Relaxed structures: SbTeCl

Sheets with different numbers of (0001) layers were taken from layered SbTeCl, stacked as in the bulk. Each sheet stands free in vacuum, and its atoms and in-plane lattice relaxed.

SbTeCl (P3m1), relaxed in r2SCAN+D3(BJ):
{"group": "P3m1", "cell": {"a": 4.15, "c": 6.276}, "sites": [["Cl", "1b", "1/3", "2/3", 0.2648], ["Sb", "1a", 0, 0, 0.997], ["Te", "1c", "2/3", "1/3", 0.724]]}

SbTeCl (P3m1), relaxed in rVV10:
{"group": "P3m1", "cell": {"a": 4.228, "c": 6.153}, "sites": [["Cl", "1b", "1/3", "2/3", 0.2763], ["Sb", "1a", 0, 0, 0.9959], ["Te", "1c", "2/3", "1/3", 0.7137]]}

A sheet of SbTeCl (P3m1), 1 layer, relaxed in r2SCAN+D3(BJ):
3
Lattice="4.1558 0 0 -2.0779 3.599 0 0 0 16.4304" pbc="T T F"
Te 2.078 1.2 6.534
Sb 0 0 8.265
Cl 0 2.399 9.855

A sheet of SbTeCl (P3m1), 1 layer, relaxed in rVV10:
3
Lattice="4.2146 0 0 -2.1073 3.65 0 0 0 16.4304" pbc="T T F"
Te 2.107 1.217 6.504
Sb 0 0 8.27
Cl 0 2.433 9.881

A sheet of SbTeCl (P3m1), 2 layers, relaxed in r2SCAN+D3(BJ):
6
Lattice="4.1606 0 0 -2.0803 3.6032 0 0 0 22.5788" pbc="T T F"
Te 2.08 1.201 6.428
Sb 0 0 8.153
Cl 0 2.402 9.738
Te 2.08 1.201 12.798
Sb 0 0 14.524
Cl 0 2.402 16.114

A sheet of SbTeCl (P3m1), 2 layers, relaxed in rVV10:
6
Lattice="4.2278 0 0 -2.1139 3.6614 0 0 0 22.5788" pbc="T T F"
Te 2.114 1.22 6.46
Sb 0 0 8.214
Cl 0 2.441 9.827
Te 2.114 1.22 12.71
Sb 0 0 14.467
Cl 0 2.441 16.077

A sheet of SbTeCl (P3m1), 3 layers, relaxed in r2SCAN+D3(BJ):
9
Lattice="4.1631 0 0 -2.0816 3.6054 0 0 0 28.7272" pbc="T T F"
Te 2.082 1.202 6.332
Sb 0 0 8.048
Cl 0 2.404 9.642
Te 2.082 1.202 12.687
Sb 0 0 14.406
Cl 0 2.404 16.005
Te 2.082 1.202 19.048
Sb 0 0 20.77
Cl 0 2.404 22.363

A sheet of SbTeCl (P3m1), 3 layers, relaxed in rVV10:
9
Lattice="4.2335 0 0 -2.1167 3.6663 0 0 0 28.7272" pbc="T T F"
Te 2.117 1.222 6.423
Sb 0 0 8.165
Cl 0 2.444 9.788
Te 2.117 1.222 12.658
Sb 0 0 14.404
Cl 0 2.444 16.039
Te 2.117 1.222 18.902
Sb 0 0 20.654
Cl 0 2.444 22.266
